Relaxed surfaces of PtVO4 (I41md)

Miller indices refer to the conventional cell with roughly a = 6.4 Å, c = 6.2 Å. A slab's termination, or an adsorbate's site, needn't be the most stable one. Unless it was free, the lattice is the bulk crystal's, which may come from another functional.

A (100) slab (64 O, 16 Pt and 16 V atoms), relaxed in r2SCAN+rVV10:
96
Lattice="8.8173 0 0 -0.3284 8.8123 0 0 0 26.5911" pbc="T T F"
O 3.109 3.227 7.205
O 7.353 7.633 7.205
O 1.138 1.181 7.305
O 5.382 5.587 7.305
V 2.149 2.231 8.195
V 6.394 6.637 8.195
O 3.58 0.902 8.395
O 7.309 1.306 8.432
O 5.605 2.947 8.433
Pt 7.593 3.306 8.438
O 0.768 3.612 8.394
O 7.825 5.308 8.395
O 2.736 5.712 8.432
O 1.032 7.353 8.433
Pt 3.02 7.712 8.438
O 5.012 8.018 8.394
Pt 4.224 4.386 8.474
Pt 8.469 8.792 8.474
V 5.449 1.08 8.771
V 0.876 5.486 8.771
O 1.065 1.107 9.727
O 3.104 3.223 9.659
O 5.309 5.513 9.727
O 7.349 7.629 9.659
O 5.477 1.109 10.521
O 0.904 5.515 10.521
O 7.538 3.248 10.602
O 2.965 7.654 10.602
V 1.043 1.087 11.572
Pt 3.177 3.297 11.645
V 5.288 5.493 11.572
Pt 7.421 7.703 11.645
O 7.918 0.881 11.656
O 2.941 1.316 11.685
O 1.205 2.989 11.684
O 5.158 3.54 11.656
O 3.345 5.287 11.656
O 7.185 5.722 11.685
O 5.45 7.395 11.684
O 0.585 7.946 11.656
V 6.546 2.22 11.786
Pt 8.648 4.402 11.788
V 1.974 6.626 11.786
Pt 4.075 8.808 11.788
O 5.499 1.133 13.026
O 7.553 3.264 12.982
O 0.926 5.54 13.026
O 2.98 7.67 12.982
O 1.091 1.133 13.565
O 3.144 3.264 13.609
O 5.335 5.54 13.565
O 7.389 7.67 13.609
V 2.138 2.22 14.805
Pt 4.24 4.402 14.803
V 6.382 6.626 14.805
Pt 8.484 8.808 14.803
O 3.509 0.881 14.935
O 7.349 1.316 14.906
O 5.614 2.989 14.907
Pt 7.585 3.297 14.946
O 0.749 3.54 14.935
O 7.753 5.287 14.935
O 2.777 5.722 14.906
O 1.041 7.395 14.907
Pt 3.012 7.703 14.946
O 4.994 7.946 14.935
V 5.452 1.087 15.019
V 0.879 5.493 15.019
O 3.129 3.248 15.989
O 7.374 7.654 15.989
O 1.068 1.109 16.07
O 5.312 5.515 16.07
O 5.474 1.107 16.864
O 7.513 3.223 16.932
O 0.901 5.513 16.864
O 2.94 7.629 16.932
V 1.04 1.08 17.82
V 5.285 5.486 17.82
Pt 8.633 4.386 18.117
Pt 4.06 8.792 18.117
O 7.989 0.902 18.196
O 2.9 1.306 18.159
O 1.196 2.947 18.158
Pt 3.184 3.306 18.153
O 5.176 3.612 18.197
O 3.416 5.308 18.196
O 7.144 5.712 18.159
O 5.441 7.353 18.158
Pt 7.428 7.712 18.153
O 0.604 8.018 18.197
V 6.558 2.231 18.396
V 1.985 6.637 18.396
O 5.546 1.181 19.286
O 0.974 5.587 19.286
O 7.518 3.227 19.386
O 2.945 7.633 19.386

A (310) slab (96 O, 24 Pt and 24 V atoms), relaxed in r2SCAN+rVV10 with the first 64 atoms held:
144
Lattice="10.4966 0 0 -3.5674 11.7044 0 0 0 27.1892" pbc="T T F"
O -0.059 1.553 11.296
O -0.993 4.563 11.343
O -1.842 7.405 11.296
O -2.777 10.415 11.343
Pt 7.169 0.586 11.48
V 6.272 3.531 11.481
Pt 5.385 6.438 11.48
V 4.489 9.383 11.481
O 3.012 2.586 11.619
O 1.229 8.438 11.619
O 2.133 5.418 11.665
O 0.35 11.271 11.665
O 7.796 2.445 11.861
O 6.976 5.295 11.877
O 6.012 8.297 11.861
O 5.192 11.148 11.877
V -0.006 0.019 12.484
Pt -0.892 2.927 12.485
V -1.79 5.871 12.484
Pt -2.676 8.779 12.485
O 1.752 0.506 13.093
O 0.878 3.535 13.108
O -0.032 6.358 13.093
O -0.905 9.387 13.108
O 5.704 3.308 13.304
O 3.921 9.161 13.304
O 6.553 0.467 13.351
O 4.77 6.319 13.351
Pt 2.435 2.341 13.489
V 1.539 5.286 13.489
Pt 0.651 8.193 13.489
V -0.245 11.138 13.489
O 8.775 4.341 13.627
O 6.992 10.193 13.627
O 9.68 1.322 13.673
O 7.896 7.174 13.673
O 4.026 1.199 13.885
O 3.062 4.2 13.869
O 2.242 7.051 13.885
O 1.278 10.052 13.869
V 5.757 1.775 14.493
Pt 4.871 4.682 14.493
V 3.973 7.627 14.493
Pt 3.087 10.534 14.493
O 7.515 2.262 15.101
O 6.641 5.29 15.116
O 5.731 8.114 15.101
O 4.858 11.142 15.116
O 0.971 5.064 15.312
O -0.813 10.916 15.312
O 1.82 2.222 15.359
O 0.036 8.074 15.359
V 9.085 1.19 15.497
Pt 8.198 4.097 15.497
V 7.302 7.042 15.497
Pt 6.414 9.949 15.497
O 5.825 0.245 15.635
O 4.042 6.097 15.635
O 4.946 3.077 15.681
O 3.163 8.93 15.681
O 0.112 0.104 15.877
O -0.708 2.954 15.893
O -1.672 5.956 15.877
O -2.491 8.807 15.893
O 8.139 1.062 7.345
O 6.356 6.914 7.345
O 7.373 3.696 7.38
O 5.589 9.548 7.38
V 7.908 2.407 8.356
V 6.125 8.259 8.356
Pt 6.667 5.237 8.507
Pt 4.883 11.089 8.507
O 9.608 2.864 8.811
O 7.825 8.716 8.811
O 0.007 0.177 8.861
O -1.776 6.029 8.861
O 3.804 2.877 9.343
Pt -0.279 4.741 9.314
O 2.02 8.73 9.343
Pt -2.063 10.593 9.314
O 2.942 5.577 9.36
O 1.158 11.429 9.36
O 7.714 0.894 9.62
V 0.507 1.753 9.635
O 5.93 6.746 9.62
V -1.277 7.605 9.635
O 1.271 3.507 9.705
O 6.869 3.61 9.682
O -0.512 9.359 9.704
O 5.085 9.463 9.682
O 2.084 0.748 9.764
O 0.3 6.6 9.764
V 3.06 4.12 10.245
V 1.276 9.972 10.245
Pt 3.864 1.18 10.505
Pt 2.081 7.033 10.505
O 4.717 4.602 11.09
O 2.933 10.454 11.09
O 5.605 1.765 11.167
O 3.821 7.617 11.167
Pt 1.919 0.605 16.502
V 1.023 3.486 16.506
Pt 0.135 6.457 16.502
V -0.76 9.339 16.506
O 2.742 3.993 17.24
O 0.959 9.845 17.24
O 8.485 0.983 17.305
O 3.621 1.238 17.291
V 4.386 2.991 17.35
O 6.702 6.835 17.305
O 1.837 7.09 17.291
V 2.602 8.844 17.35
O 7.509 4.004 17.36
O 5.725 9.856 17.36
Pt 5.177 0.002 17.625
O 1.057 2.009 17.609
Pt 3.393 5.854 17.625
O -0.727 7.861 17.609
O 0.236 4.853 17.699
O -1.547 10.706 17.699
O 5.779 1.883 17.996
O 4.943 4.644 18.018
O 3.995 7.735 17.996
O 3.159 10.496 18.018
Pt 7.632 2.363 18.497
Pt 5.848 8.215 18.497
V 6.719 5.234 18.777
V 4.936 11.086 18.777
O 9.353 3 19.209
O 8.483 5.696 19.209
O 7.57 8.852 19.209
O 6.699 11.548 19.209
V -0.227 4.736 19.42
V -2.01 10.589 19.42
O 7.765 0.673 19.621
Pt 0.362 1.727 19.613
O 5.981 6.525 19.621
Pt -1.421 7.579 19.613
O 6.762 3.793 19.685
O 4.978 9.645 19.685
O 1.869 0.433 20.076
O 0.913 3.651 20.082
O 0.085 6.285 20.076
O -0.87 9.504 20.082

A (100) slab (96 O, 24 Pt and 24 V atoms), relaxed in r2SCAN+rVV10 with the first 48 atoms held:
144
Lattice="8.8173 0 0 -0.3284 8.8123 0 0 0 32.9413" pbc="T T F"
O 1.079 1.121 13.63
O 5.324 5.527 13.63
O 3.137 3.257 13.679
O 7.382 7.663 13.679
O 3.525 0.888 14.883
V 5.455 1.088 14.883
O 7.351 1.32 14.883
V 2.108 2.188 14.883
O 5.618 2.99 14.883
Pt 7.592 3.304 14.883
O 0.756 3.556 14.883
Pt 4.244 4.405 14.883
O 7.769 5.294 14.883
V 0.882 5.494 14.883
O 2.778 5.726 14.883
V 6.353 6.594 14.883
O 1.045 7.396 14.883
Pt 3.019 7.71 14.883
O 5.001 7.962 14.883
Pt -0.329 8.811 14.883
O 1.079 1.121 16.136
O 3.137 3.257 16.087
O 5.324 5.527 16.136
O 7.382 7.663 16.087
O 5.488 1.121 16.805
O 0.915 5.527 16.805
O 7.546 3.257 16.854
O 2.973 7.663 16.854
O 7.933 0.888 18.058
V 1.046 1.088 18.058
O 2.942 1.32 18.058
V 6.517 2.188 18.058
O 1.209 2.99 18.058
Pt 3.183 3.304 18.058
O 5.165 3.556 18.058
Pt -0.165 4.405 18.058
O 3.36 5.294 18.058
V 5.291 5.494 18.058
O 7.187 5.726 18.058
V 1.944 6.594 18.058
O 5.454 7.396 18.058
Pt 7.427 7.71 18.058
O 0.592 7.962 18.058
Pt 4.08 8.811 18.058
O 5.488 1.121 19.311
O 7.546 3.257 19.262
O 0.915 5.527 19.311
O 2.973 7.663 19.262
O 3.115 3.231 7.223
O 7.36 7.637 7.223
O 1.143 1.185 7.338
O 5.388 5.591 7.338
V 2.16 2.241 8.221
V 6.404 6.647 8.221
O 3.587 0.905 8.388
O 7.315 1.31 8.429
O 5.611 2.953 8.43
Pt 7.598 3.31 8.418
O 0.772 3.617 8.387
O 7.831 5.311 8.388
O 2.743 5.716 8.429
O 1.038 7.359 8.43
Pt 3.025 7.716 8.418
O 5.017 8.023 8.387
Pt 4.229 4.388 8.499
Pt 8.473 8.795 8.499
V 5.455 1.085 8.751
V 0.882 5.491 8.751
O 3.104 3.221 9.689
O 7.348 7.627 9.689
O 1.063 1.104 9.765
O 5.307 5.51 9.765
O 5.483 1.114 10.499
O 0.91 5.52 10.499
O 7.542 3.251 10.568
O 2.969 7.657 10.568
V 1.04 1.082 11.615
V 5.285 5.488 11.615
O 7.913 0.877 11.688
O 2.937 1.312 11.708
V 6.557 2.23 11.737
O 1.203 2.984 11.708
Pt 3.173 3.292 11.695
O 5.156 3.534 11.688
O 3.34 5.283 11.688
O 7.181 5.719 11.708
V 1.984 6.636 11.737
O 5.448 7.39 11.708
Pt 7.417 7.698 11.695
O 0.583 7.94 11.688
Pt 8.648 4.4 11.756
Pt 4.075 8.807 11.756
O 7.554 3.264 12.932
O 2.982 7.67 12.932
O 5.497 1.13 12.984
O 0.924 5.536 12.984
O 1.088 1.13 19.957
O 3.146 3.264 20.01
O 5.333 5.536 19.957
O 7.39 7.67 20.01
O 7.345 1.312 21.233
V 2.148 2.23 21.204
O 5.612 2.984 21.233
Pt 7.582 3.292 21.246
Pt 4.24 4.4 21.185
O 2.773 5.719 21.233
V 6.393 6.636 21.204
O 1.039 7.39 21.233
Pt 3.009 7.698 21.246
Pt 8.484 8.807 21.185
O 3.505 0.877 21.253
V 5.449 1.082 21.326
O 0.747 3.534 21.253
O 7.749 5.283 21.253
V 0.876 5.488 21.326
O 4.991 7.94 21.253
O 1.075 1.114 22.442
O 3.134 3.251 22.373
O 5.319 5.52 22.442
O 7.378 7.657 22.373
O 5.471 1.104 23.177
O 0.899 5.51 23.177
O 7.512 3.221 23.253
O 2.94 7.627 23.253
V 1.047 1.085 24.19
V 5.291 5.491 24.19
Pt 8.637 4.388 24.442
Pt 4.065 8.795 24.442
O 2.907 1.31 24.512
O 1.202 2.953 24.511
Pt 3.19 3.31 24.523
O 7.151 5.716 24.512
O 5.446 7.359 24.511
Pt 7.434 7.716 24.523
O 7.995 0.905 24.553
O 5.181 3.617 24.554
O 3.423 5.311 24.553
O 0.608 8.023 24.554
V 6.568 2.241 24.72
V 1.996 6.647 24.72
O 5.552 1.185 25.603
O 0.979 5.591 25.603
O 7.524 3.231 25.719
O 2.951 7.637 25.719
